Relaxed structures from a DFT study of a Si dangling bond (backed by two Si and one O) near the interface of HfO2/SiO2 on Si(001)

They can include metastable forms and reference structures, such as a clean host or a free molecule. Learned potentials proposed many of the starting structures, and made any amorphous part.

A reaction's end (ClH5Hf33O130Si122), relaxed in r2SCAN:
291
Lattice="10.8885 0 0 0 10.8885 0 1.0762 -0.3654 37.9438" pbc="T T T"
O 2.91 8.187 0.019
H 4.489 1.216 0.072
O 2.751 2.839 0.177
O 8.283 8.11 0.187
Si 4.012 3.871 0.296
Si 9.434 9.258 0.258
Si 1.567 1.746 0.402
Si 1.901 6.961 0.398
Si 4.067 9.25 0.404
Si 7.195 6.941 0.481
Si 7.51 1.82 0.557
Si 9.186 3.577 0.61
Si 2.831 0.027 1.543
Si 0.186 8.119 1.554
Si 8.45 0.013 1.698
Si 5.663 2.787 1.655
Si 2.996 5.441 1.748
Si 8.297 5.371 1.801
Si 5.618 8.132 1.75
Si 0.077 2.73 1.869
Si 4.256 1.354 2.955
Si 9.751 6.778 3.018
Si 1.522 9.516 2.962
Si 7.005 9.554 3.032
Si 1.538 4.122 3.084
Si 4.31 6.781 3.148
Si 9.748 1.269 3.197
Si 6.909 4.096 3.165
Si 5.606 0.008 4.375
Si 2.91 2.703 4.374
Si 8.326 2.692 4.445
Si 0.194 5.468 4.446
Si 2.888 8.185 4.384
Si 8.371 8.154 4.374
Si 5.622 5.448 4.545
Si 0.244 10.814 4.476
Si 1.585 1.347 5.787
Si 6.958 1.344 5.78
Si 4.231 4.052 5.803
Si 9.712 4.074 5.781
Si 1.548 6.831 5.781
Si 7.031 6.823 5.813
Si 4.263 9.53 5.765
Si 9.72 9.481 5.788
Si 8.347 -0.019 7.11
Si 5.617 2.709 7.143
Si 11.085 2.71 7.133
Si 2.892 5.454 7.132
Si 5.638 8.178 7.143
Si 2.931 0.001 7.164
Si 8.372 5.435 7.167
Si 11.073 8.142 7.164
Si 9.698 1.345 8.479
Si 4.294 1.363 8.53
Si 1.544 4.1 8.493
Si 6.979 4.066 8.501
Si 4.274 6.792 8.495
Si 9.725 6.792 8.541
Si 1.55 9.511 8.502
Si 7.012 9.533 8.506
Si 11.039 -0.036 9.834
Si 2.938 2.772 9.842
Si 5.678 0.011 9.873
Si 8.331 2.693 9.856
Si 5.631 5.431 9.866
Si 11.081 5.428 9.889
Si 2.932 8.164 9.861
Si 8.35 8.164 9.883
Si 1.545 1.366 11.079
Si 9.667 4.07 11.202
Si 1.568 6.807 11.225
Si 6.972 6.802 11.23
Si 4.337 9.521 11.202
Si 7.011 1.346 11.294
Si 4.301 4.092 11.28
Si 9.69 9.523 11.274
Si 2.952 0.073 12.41
Si 11.046 2.643 12.44
Si 8.324 5.448 12.585
Si 2.95 5.503 12.613
Si 5.665 8.17 12.639
Si 11.095 8.163 12.588
Si 8.315 -0.05 12.705
Si 5.663 2.717 12.667
Si 1.515 4.028 13.718
Si 1.654 9.597 13.759
Si 4.265 1.299 13.94
Si 9.772 1.313 13.938
Si 9.719 6.803 13.941
Si 6.998 4.109 14.042
Si 4.239 6.909 14.057
Si 6.988 9.471 14.165
Si 2.612 2.509 15.076
Si 10.927 5.172 15.082
Si 0.546 0.177 15.18
Si 8.717 2.957 15.2
Si 3.266 8.763 15.235
Si 5.836 5.758 15.322
Si 5.081 10.39 15.252
Si 8.229 7.837 15.47
O 1.556 1.384 15.625
O 9.833 4.074 15.689
O 7.049 6.755 15.777
H 0.833 5.801 16.16
O 3.049 3.332 16.408
O 8.171 2.179 16.529
O 11.188 10.242 16.581
H 5.355 -0.064 16.653
O 5.09 5.413 16.729
O 2.48 8.645 16.703
O 8.902 8.097 16.956
Si 1.275 9.358 17.553
O 6.472 3.565 17.886
Si 7.851 2.725 18.02
Si 2.585 3.382 17.959
O 10.02 5.912 17.987
O 1.061 3.977 18.08
Si 5.303 4.655 18.131
Si 9.777 7.503 18.199
O 11.216 8.241 18.239
O 9.219 3.473 18.512
O 2.678 1.894 18.561
O 3.819 4.209 18.645
Si 10.495 4.498 18.649
O 1.956 10.259 18.711
O 7.426 1.521 18.984
O 5.939 5.583 19.298
Si 2.068 0.767 19.53
O 8.995 7.743 19.63
O 0.571 1.298 19.894
O 6.667 10.084 19.989
O 10.725 4.76 20.218
Si 7.532 0.558 20.263
O 9.131 0.276 20.428
Si 6.389 5.204 20.81
O 2.936 0.598 20.877
Si 10.389 1.051 21.055
O 7.834 4.548 21.078
Si 9.201 8.005 21.222
Hf 6.002 8.816 21.322
O 5.29 4.169 21.443
O 6.388 6.678 21.509
O 10.375 8.968 21.571
O 7.088 1.219 21.659
O 3.259 5.774 21.663
Hf 9.721 4.482 21.828
O 10.031 2.435 21.899
O 4.147 8.249 21.873
O 9.329 6.598 22.08
O 1.551 7.71 22.149
O 7.865 8.588 22.057
O 2.857 3.159 22.171
Si 3.894 4.382 22.195
O 11.036 0.295 22.336
Si 3.017 7.202 22.367
O 5.392 10.298 22.582
Hf 3.156 1.051 22.79
O 11.296 4.83 23.143
Hf 0.694 9.25 23.118
Hf 7.589 6.656 23.333
O 2.585 9.972 23.287
Hf 6.584 0.864 23.546
O 4.911 1.978 23.587
O 1.593 1.827 23.73
O 6.475 5.028 23.818
O 3.844 4.62 23.852
O 8.864 4.883 23.95
Hf 10.438 1.556 23.958
O 8.413 2.001 24.009
O 3.351 7.228 24.042
O 5.883 7.637 24.032
Hf 4.439 9.213 24.128
Hf 1.849 3.843 24.171
Hf 10.434 6.051 24.731
O 11.465 7.847 24.656
O 10.638 10.618 24.732
O 8.734 7.473 24.787
O 6.224 10.163 24.898
Hf 7.507 3.626 25.011
Hf 5.046 5.944 24.981
O 3.722 0.353 25.053
O 11.005 3.09 25.256
O 1.385 5.499 25.461
O 6.587 1.69 25.551
Hf 4.548 2.218 25.721
O 2.722 3.027 25.895
O 5.592 4.031 25.93
Hf 2.159 7.336 26.003
O 3.721 8.79 26.029
O 6.704 6.293 26.321
O 3.764 6.045 26.501
O 8.606 9.79 26.522
O 9.796 6.015 26.605
Hf 6.821 -0.228 26.764
O 1.462 0.792 26.844
Hf 8.303 7.607 26.783
Hf 10.527 10.436 26.786
O 8.002 3.779 26.902
O 1.288 9.139 26.863
Hf 3.026 10.492 26.902
O 9.931 1.47 27.032
Hf 0.948 2.733 27.155
O 4.697 0.907 27.351
O 6.503 8.834 27.566
Hf 6.517 4.937 27.892
O 9.982 7.968 28.012
O 1.946 6.921 28.062
O 7.274 1.151 28.194
O 10.399 3.934 28.196
O 2.252 3.817 28.309
Hf 8.884 2.517 28.371
O 4.913 3.687 28.458
Hf 3.387 5.498 28.484
O 8.032 6.193 28.544
Hf 9.966 5.878 28.745
O 5.231 6.411 28.844
O 2.788 9.731 28.86
O 10.633 10.353 28.87
Hf 0.847 8.533 28.971
Hf 5.605 1.897 29.206
O 0.946 1.889 29.334
O 7.31 3.492 29.401
Hf 5.769 8.349 29.4
O 5.413 10.503 29.662
O 3.738 1.524 29.898
O 11.076 6.966 30.109
Hf 2.373 2.998 30.188
O 9.299 1.909 30.264
O 2.91 5.15 30.37
O 7.385 8.22 30.376
Hf 3.607 10.375 30.523
Hf 10.919 0.516 30.572
O 9.547 4.698 30.724
O 4.415 8.494 30.908
O 0.954 9.386 30.878
O 5.866 2.524 31.238
Hf 7.943 3.272 31.388
O 1.958 0.881 31.601
O 1.069 3.719 31.632
Si 10.593 4.539 31.936
Si 7.721 8.424 31.944
O 3.515 3.414 32.048
O 7.078 4.953 32.065
Hf 11.177 7.902 32.137
O 9.185 7.867 32.197
O 9.899 0.099 32.251
O 2.406 7.249 32.271
O 7.474 9.973 32.315
Hf 2.529 5.219 32.446
Si 4.839 2.633 32.504
O 7.835 1.728 32.614
O 11.252 5.847 32.604
O 3.223 9.867 32.714
O 6.516 7.611 32.769
Si 8.433 0.266 32.906
O 4.266 1.155 32.889
O 4.728 5.974 32.939
Si 2.756 0.506 32.992
O 9.781 3.628 33.044
Hf 4.06 7.983 32.995
Si 6.379 5.957 33.088
O 5.43 3.374 33.833
O 11.193 8.737 33.936
O 1.924 0.81 34.305
O 2.429 5.196 34.41
O 8.324 0.095 34.531
O 7.185 5.835 34.503
Si 10.015 3.483 34.703
O 3.398 7.602 34.837
O 11.536 2.93 35.054
O 8.826 2.552 35.226
O 9.238 7.488 35.24
O 3.512 2.536 35.333
O 9.661 4.952 35.258
O 6.253 1.621 35.429
Si 1.968 1.986 35.432
Si 5.134 2.823 35.355
Si 2.415 6.437 35.444
Si 10.74 8.147 35.36
Si 7.86 1.282 35.521
Si 8.483 6.071 35.463
O 11.8 6.98 35.724
Cl 6.085 9.232 36.52
O 5.444 3.787 36.635
O 10.794 9.219 36.612
O 1.845 1.292 36.892
O 2.806 5.836 36.911
O 8.19 0.848 37.031
O 7.871 5.959 36.965
H 10.749 3.635 37.224
H 5.748 0.682 37.318

A reaction's end (ClH5Hf33O130Si122), relaxed in r2SCAN:
291
Lattice="10.8885 0 0 0 10.8885 0 1.0762 -0.3654 37.9438" pbc="T T T"
O 2.856 2.723 0.137
O 8.299 8.108 0.196
Si 4.026 3.858 0.28
Si 2.03 7.077 0.348
Si 9.454 9.254 0.254
Si 1.59 1.729 0.41
Si 7.185 6.963 0.494
Si 4.118 9.388 0.519
Si 7.511 1.788 0.557
Si 9.179 3.57 0.599
Si 0.25 8.148 1.528
Si 2.801 0.05 1.646
Si 5.669 2.772 1.638
Si 8.479 0.008 1.707
Si 3.024 5.472 1.707
Si 0.099 2.758 1.849
Si 8.303 5.377 1.789
Si 5.635 8.16 1.795
Si 4.269 1.377 2.979
Si 9.787 6.789 2.984
Si 1.509 9.524 3.015
Si 1.558 4.159 3.06
Si 7.038 9.566 3.058
Si 9.778 1.286 3.189
Si 6.923 4.091 3.151
Si 4.332 6.776 3.154
Si 5.626 0.023 4.387
Si 2.925 2.741 4.374
Si 8.345 2.697 4.437
Si 0.21 5.485 4.436
Si 2.904 8.181 4.394
Si 8.411 8.159 4.37
Si 5.643 5.443 4.546
Si 0.241 10.831 4.504
Si 1.602 1.369 5.787
Si 6.978 1.357 5.786
Si 4.246 4.068 5.815
Si 9.729 4.085 5.772
Si 1.56 6.837 5.788
Si 7.057 6.827 5.802
Si 4.28 9.537 5.765
Si 9.728 9.49 5.808
Si 8.354 -0.01 7.121
Si 0.21 2.724 7.133
Si 5.633 2.719 7.147
Si 2.905 5.466 7.141
Si 5.659 8.183 7.138
Si 2.946 0.014 7.161
Si 8.39 5.443 7.165
Si 11.09 8.152 7.172
Si 4.31 1.37 8.531
Si 9.713 1.355 8.48
Si 1.556 4.109 8.498
Si 6.995 4.077 8.502
Si 4.291 6.804 8.496
Si 9.739 6.8 8.544
Si 1.567 9.524 8.504
Si 7.021 9.539 8.511
Si 11.053 -0.026 9.836
Si 2.951 2.778 9.843
Si 5.688 0.017 9.878
Si 8.344 2.701 9.857
Si 5.645 5.441 9.868
Si 11.093 5.437 9.893
Si 2.948 8.175 9.863
Si 8.363 8.171 9.885
Si 1.558 1.374 11.082
Si 9.679 4.078 11.204
Si 1.581 6.816 11.225
Si 6.984 6.811 11.232
Si 4.348 9.53 11.209
Si 7.023 1.353 11.294
Si 4.313 4.099 11.28
Si 9.702 9.531 11.275
Si 2.962 0.081 12.414
Si 11.057 2.65 12.441
Si 2.961 5.51 12.613
Si 8.335 5.456 12.586
Si 5.676 8.177 12.642
Si 11.106 8.169 12.588
Si 8.325 -0.044 12.706
Si 5.674 2.723 12.667
Si 1.525 4.036 13.719
Si 1.664 9.603 13.76
Si 4.276 1.307 13.944
Si 9.782 1.32 13.937
Si 9.73 6.811 13.943
Si 7.008 4.116 14.041
Si 4.248 6.915 14.058
Si 6.997 9.478 14.167
Si 2.62 2.514 15.076
Si 10.936 5.178 15.084
Si 0.554 0.181 15.179
Si 8.726 2.964 15.197
Si 3.274 8.768 15.236
Si 5.844 5.763 15.322
Si 5.09 10.396 15.256
Si 8.236 7.842 15.471
O 1.564 1.388 15.625
O 9.843 4.079 15.69
O 7.056 6.76 15.778
H 0.842 5.806 16.164
O 3.051 3.338 16.41
O 8.174 2.184 16.524
O 11.193 10.244 16.579
H 5.365 -0.059 16.656
O 5.097 5.413 16.728
O 2.484 8.646 16.701
O 8.907 8.102 16.957
Si 1.278 9.358 17.55
O 6.47 3.56 17.889
Si 7.851 2.723 18.016
Si 2.585 3.385 17.96
O 10.021 5.915 17.986
O 1.06 3.979 18.081
Si 5.304 4.654 18.13
Si 9.779 7.505 18.199
O 11.219 8.243 18.238
O 9.217 3.475 18.51
O 2.677 1.897 18.561
O 3.819 4.213 18.645
Si 10.494 4.5 18.649
O 1.96 10.261 18.707
O 7.432 1.512 18.974
O 5.94 5.581 19.297
Si 2.067 0.768 19.527
O 8.995 7.742 19.629
O 0.567 1.295 19.89
O 6.667 10.078 19.982
O 10.721 4.76 20.218
Si 7.531 0.553 20.256
O 9.129 0.271 20.429
Si 6.384 5.198 20.81
O 2.934 0.596 20.874
Si 10.388 1.047 21.052
O 7.829 4.542 21.079
Si 9.195 8.002 21.222
Hf 5.997 8.811 21.315
O 5.283 4.164 21.44
O 6.382 6.673 21.51
O 7.081 1.218 21.649
O 10.367 8.965 21.575
O 3.252 5.768 21.659
Hf 9.716 4.478 21.828
O 10.028 2.431 21.896
O 4.144 8.242 21.874
O 9.322 6.594 22.08
O 1.546 7.706 22.146
O 7.857 8.583 22.054
O 2.846 3.154 22.167
Si 3.886 4.376 22.192
O 11.039 0.292 22.333
Si 3.011 7.196 22.364
O 5.386 10.292 22.572
Hf 3.147 1.046 22.787
O 11.29 4.827 23.142
Hf 0.689 9.244 23.118
Hf 7.582 6.652 23.333
O 2.58 9.966 23.283
Hf 6.575 0.862 23.534
O 4.9 1.973 23.578
O 1.587 1.823 23.732
O 3.837 4.612 23.849
O 6.469 5.023 23.816
O 8.858 4.878 23.948
Hf 10.431 1.552 23.956
O 8.405 1.997 24.003
O 3.345 7.219 24.039
O 5.878 7.631 24.034
Hf 4.434 9.207 24.121
Hf 1.842 3.839 24.171
Hf 10.428 6.044 24.731
O 11.459 7.84 24.654
O 10.628 10.612 24.727
O 8.727 7.465 24.789
O 6.221 10.159 24.884
O 3.716 0.348 25.049
Hf 7.5 3.62 25.008
Hf 5.038 5.937 24.979
O 10.996 3.086 25.255
O 6.577 1.685 25.541
O 1.379 5.492 25.461
Hf 4.539 2.215 25.715
O 2.713 3.022 25.896
O 5.584 4.024 25.926
Hf 2.155 7.329 26.002
O 3.711 8.785 26.02
O 6.697 6.285 26.322
O 3.76 6.037 26.501
O 8.598 9.775 26.525
O 9.79 6.007 26.606
Hf 6.815 -0.234 26.749
O 1.453 0.786 26.844
Hf 8.296 7.595 26.785
Hf 10.518 10.431 26.782
O 7.99 3.769 26.901
O 1.278 9.133 26.859
Hf 3.019 10.486 26.896
O 9.917 1.464 27.02
Hf 0.937 2.727 27.155
O 4.683 0.906 27.345
O 6.467 8.835 27.542
Hf 6.506 4.931 27.892
O 9.973 7.954 28.018
O 1.945 6.915 28.056
O 7.26 1.144 28.184
O 10.383 3.924 28.198
O 2.234 3.808 28.315
Hf 8.87 2.506 28.362
O 4.901 3.686 28.455
Hf 3.38 5.484 28.486
O 8.028 6.174 28.546
Hf 9.963 5.868 28.749
O 5.223 6.413 28.848
O 2.789 9.712 28.853
O 10.617 10.349 28.862
Hf 0.837 8.525 28.964
Hf 5.588 1.882 29.199
O 0.917 1.884 29.332
O 7.295 3.479 29.398
Hf 5.755 8.361 29.383
O 5.399 10.513 29.654
O 3.713 1.52 29.889
O 11.096 6.947 30.101
Hf 2.349 2.99 30.2
O 9.27 1.882 30.261
O 7.425 8.267 30.278
O 2.905 5.131 30.371
Hf 3.587 10.38 30.518
Hf 10.895 0.513 30.568
O 9.534 4.683 30.739
O 4.439 8.518 30.928
O 0.934 9.397 30.862
O 5.851 2.487 31.234
Hf 7.928 3.251 31.377
O 1.911 0.92 31.592
O 1.057 3.72 31.644
Si 7.764 8.4 31.851
Si 10.581 4.533 31.954
O 3.514 3.412 32.054
O 7.049 4.896 32.078
O 9.227 7.863 32.119
Hf 11.221 7.893 32.13
O 2.41 7.241 32.244
O 9.909 0.127 32.306
O 7.505 9.943 32.272
Si 4.821 2.6 32.501
Hf 2.528 5.226 32.451
O 7.813 1.716 32.623
O 11.241 5.842 32.618
O 6.581 7.553 32.642
O 3.109 9.854 32.651
Si 8.416 0.258 32.887
O 4.228 1.119 32.861
Si 2.703 0.497 32.974
O 4.728 5.999 32.965
Hf 4.077 8.016 33.001
O 9.768 3.617 33.06
Si 6.38 5.951 33.066
O 5.427 3.308 33.842
O 11.177 8.705 33.94
O 1.9 0.799 34.307
O 2.406 5.172 34.417
O 8.127 0.041 34.519
O 7.155 5.846 34.499
H 6.641 9.956 34.472
Si 9.984 3.451 34.714
O 3.284 7.617 34.795
Cl 5.485 9.424 34.849
O 11.503 2.906 35.078
O 8.818 2.465 35.207
O 9.206 7.471 35.231
O 3.474 2.544 35.331
O 9.585 4.901 35.294
Si 1.943 1.966 35.441
Si 5.093 2.822 35.376
Si 2.37 6.429 35.431
Si 10.718 8.112 35.359
O 6.197 1.611 35.549
Si 8.443 6.061 35.473
Si 7.797 1.262 35.558
O 11.738 6.915 35.736
O 5.41 3.83 36.619
O 10.785 9.2 36.598
O 1.853 1.27 36.904
O 2.85 5.911 36.899
O 8.172 0.776 37.04
O 7.825 6.002 36.976
H 10.738 3.625 37.213
H 5.955 9.686 37.383
O 4.146 7.906 37.858

A reaction's end (ClH5Hf33O130Si122), relaxed in r2SCAN:
291
Lattice="10.8885 0 0 0 10.8885 0 1.0762 -0.3654 37.9438" pbc="T T T"
O 2.871 8.265 0.037
O 2.846 2.724 0.134
O 8.286 8.125 0.175
Si 4.023 3.848 0.282
Si 9.438 9.272 0.251
Si 1.579 1.735 0.4
Si 1.903 6.998 0.4
Si 4.024 9.331 0.441
Si 7.203 6.95 0.459
Si 7.519 1.82 0.564
Si 9.184 3.591 0.608
Si 2.805 0.058 1.605
Si 5.663 2.774 1.643
Si 0.18 8.131 1.562
Si 8.461 0.019 1.703
Si 2.999 5.441 1.717
Si 5.61 8.154 1.709
Si 0.092 2.753 1.85
Si 8.293 5.386 1.799
Si 4.257 1.373 2.969
Si 9.745 6.789 3.021
Si 1.507 9.518 2.987
Si 7.001 9.558 3.018
Si 1.543 4.14 3.076
Si 4.316 6.787 3.118
Si 9.766 1.283 3.187
Si 6.909 4.097 3.152
Si 5.608 0.013 4.371
Si 2.912 2.725 4.378
Si 8.333 2.698 4.433
Si 0.194 5.479 4.441
Si 2.893 8.181 4.377
Si 8.364 8.164 4.371
Si 5.623 5.456 4.529
Si 0.239 10.826 4.487
Si 1.588 1.36 5.788
Si 6.963 1.351 5.772
Si 4.232 4.07 5.801
Si 9.714 4.081 5.775
Si 1.55 6.836 5.778
Si 7.029 6.828 5.806
Si 4.265 9.533 5.758
Si 9.711 9.491 5.789
Si 8.343 -0.01 7.111
Si 5.62 2.718 7.134
Si 11.084 2.719 7.132
Si 2.892 5.463 7.133
Si 5.638 8.183 7.139
Si 2.933 0.007 7.159
Si 8.372 5.442 7.161
Si 11.073 8.151 7.158
Si 4.298 1.37 8.523
Si 9.698 1.353 8.477
Si 1.544 4.107 8.492
Si 6.981 4.073 8.497
Si 4.274 6.8 8.495
Si 9.726 6.799 8.536
Si 1.55 9.519 8.498
Si 7.009 9.539 8.504
Si 11.039 -0.029 9.831
Si 2.939 2.776 9.838
Si 5.677 0.018 9.871
Si 8.33 2.7 9.854
Si 5.631 5.438 9.863
Si 11.08 5.435 9.886
Si 2.931 8.172 9.859
Si 8.351 8.169 9.879
Si 1.546 1.372 11.076
Si 9.667 4.077 11.2
Si 1.567 6.813 11.223
Si 6.973 6.808 11.227
Si 4.336 9.528 11.201
Si 7.011 1.352 11.291
Si 4.301 4.097 11.276
Si 9.69 9.529 11.271
Si 2.951 0.079 12.408
Si 11.046 2.649 12.437
Si 2.95 5.508 12.61
Si 8.324 5.454 12.583
Si 5.665 8.176 12.636
Si 11.094 8.168 12.586
Si 8.315 -0.045 12.702
Si 5.663 2.722 12.664
Si 1.515 4.034 13.716
Si 1.654 9.602 13.757
Si 4.265 1.305 13.938
Si 9.773 1.318 13.934
Si 9.719 6.808 13.94
Si 6.998 4.113 14.04
Si 4.239 6.913 14.054
Si 6.988 9.476 14.162
Si 2.612 2.513 15.074
Si 10.926 5.177 15.08
Si 0.546 0.18 15.177
Si 8.717 2.961 15.197
Si 3.265 8.767 15.231
Si 5.08 10.394 15.25
Si 5.835 5.762 15.32
Si 8.229 7.841 15.469
O 1.555 1.388 15.622
O 9.833 4.078 15.687
O 7.047 6.76 15.775
H 0.832 5.804 16.159
O 3.047 3.335 16.407
O 8.171 2.181 16.526
O 11.187 10.245 16.578
H 5.355 -0.06 16.65
O 5.091 5.414 16.727
O 2.478 8.648 16.699
O 8.9 8.098 16.955
Si 1.274 9.36 17.549
O 6.47 3.563 17.884
Si 7.849 2.724 18.017
Si 2.583 3.384 17.958
O 10.019 5.914 17.986
O 1.059 3.978 18.078
Si 5.302 4.654 18.129
Si 9.776 7.504 18.198
O 11.215 8.243 18.235
O 9.216 3.474 18.509
O 2.675 1.896 18.56
O 3.818 4.21 18.643
Si 10.493 4.499 18.648
O 1.956 10.26 18.707
O 7.427 1.519 18.982
O 5.939 5.581 19.296
Si 2.067 0.767 19.528
O 8.994 7.744 19.629
O 0.569 1.296 19.894
O 6.666 10.082 19.987
O 10.723 4.758 20.217
Si 7.531 0.556 20.261
O 9.13 0.274 20.428
Si 6.388 5.2 20.809
O 2.935 0.596 20.875
Si 10.388 1.048 21.055
O 7.833 4.544 21.077
Si 9.199 8.003 21.222
Hf 6 8.813 21.32
O 5.288 4.166 21.44
O 6.387 6.674 21.508
O 10.373 8.964 21.573
O 7.085 1.217 21.657
O 3.257 5.77 21.662
Hf 9.72 4.478 21.828
O 10.03 2.432 21.899
O 4.146 8.245 21.874
O 9.326 6.594 22.078
O 1.55 7.706 22.149
O 7.863 8.585 22.056
O 2.855 3.155 22.169
Si 3.892 4.378 22.194
O 11.036 0.292 22.336
Si 3.015 7.198 22.367
O 5.39 10.293 22.58
Hf 3.154 1.046 22.788
O 11.295 4.826 23.142
Hf 0.693 9.246 23.119
Hf 7.587 6.652 23.332
O 2.584 9.968 23.286
Hf 6.582 0.86 23.543
O 4.908 1.973 23.585
O 1.592 1.823 23.73
O 6.473 5.024 23.816
O 3.842 4.615 23.85
O 8.863 4.879 23.948
Hf 10.437 1.551 23.959
O 8.412 1.996 24.008
O 3.349 7.223 24.042
O 5.882 7.632 24.033
Hf 4.438 9.208 24.127
Hf 1.848 3.839 24.171
Hf 10.434 6.046 24.73
O 11.464 7.842 24.656
O 10.639 10.613 24.732
O 8.734 7.468 24.785
O 6.223 10.158 24.896
Hf 7.505 3.621 25.009
Hf 5.044 5.939 24.981
O 3.72 0.348 25.054
O 11.005 3.086 25.256
O 6.585 1.684 25.549
O 1.384 5.493 25.462
Hf 4.547 2.212 25.721
O 2.721 3.022 25.896
O 5.591 4.025 25.928
Hf 2.159 7.33 26.005
O 3.72 8.784 26.028
O 6.704 6.286 26.319
O 3.764 6.038 26.503
O 8.606 9.784 26.519
O 9.795 6.009 26.605
Hf 6.82 -0.235 26.761
O 1.461 0.787 26.845
Hf 8.302 7.601 26.781
Hf 10.525 10.431 26.786
O 8.001 3.773 26.9
O 1.286 9.133 26.863
Hf 3.025 10.485 26.902
O 9.931 1.464 27.027
Hf 0.947 2.728 27.155
O 4.696 0.9 27.35
O 6.504 8.825 27.562
Hf 6.514 4.93 27.889
O 9.98 7.962 28.012
O 1.946 6.915 28.064
O 7.273 1.144 28.19
O 10.397 3.928 28.194
O 2.249 3.81 28.313
Hf 8.883 2.51 28.368
O 4.91 3.68 28.453
Hf 3.385 5.49 28.488
O 8.03 6.188 28.543
Hf 9.963 5.871 28.745
O 5.232 6.402 28.844
O 2.783 9.726 28.862
O 10.629 10.348 28.87
Hf 0.843 8.527 28.972
Hf 5.604 1.891 29.202
O 0.941 1.883 29.338
O 7.306 3.483 29.395
Hf 5.776 8.34 29.397
O 5.416 10.493 29.657
O 3.737 1.515 29.894
O 11.075 6.957 30.108
Hf 2.372 2.987 30.191
O 9.293 1.901 30.262
O 2.916 5.134 30.376
O 7.391 8.221 30.378
Hf 3.612 10.369 30.519
Hf 10.913 0.509 30.576
O 9.546 4.689 30.722
O 4.418 8.483 30.901
O 0.941 9.379 30.879
O 5.859 2.513 31.232
Hf 7.938 3.263 31.382
O 1.955 0.874 31.601
O 1.067 3.709 31.636
Si 10.59 4.527 31.935
Si 7.725 8.421 31.946
O 7.06 4.946 32.032
O 3.513 3.4 32.06
Hf 11.18 7.89 32.135
O 9.189 7.861 32.198
O 9.894 0.109 32.262
O 2.408 7.23 32.258
O 7.476 9.968 32.324
Si 4.84 2.616 32.506
Hf 2.525 5.203 32.453
O 7.821 1.726 32.614
O 11.249 5.835 32.604
O 3.22 9.853 32.697
O 6.521 7.603 32.768
Si 8.426 0.269 32.914
O 4.267 1.135 32.884
Si 2.756 0.49 32.988
O 9.775 3.611 33.037
O 4.738 5.965 32.962
Hf 4.06 7.97 32.981
Si 6.393 5.947 33.078
O 5.439 3.343 33.838
O 11.201 8.746 33.926
O 1.932 0.783 34.309
O 2.424 5.207 34.417
O 8.304 0.106 34.54
O 7.254 5.801 34.458
Si 10.015 3.466 34.697
O 3.37 7.629 34.821
O 11.53 2.897 35.047
O 8.804 2.566 35.229
O 9.712 4.95 35.242
O 9.247 7.496 35.227
O 3.5 2.538 35.325
Si 1.966 1.964 35.429
Si 5.125 2.813 35.365
Si 8.528 6.061 35.439
Si 2.405 6.457 35.442
Si 10.744 8.165 35.353
Si 7.847 1.288 35.542
O 6.239 1.619 35.499
O 11.791 6.993 35.725
H 5.242 6.827 36.163
H 5.597 6.188 36.272
O 5.43 3.806 36.626
O 10.796 9.237 36.605
Cl 5.92 9.577 36.59
O 1.85 1.279 36.895
O 2.801 5.878 36.914
O 7.924 5.938 36.944
O 8.218 0.845 37.038
H 10.735 3.643 37.216
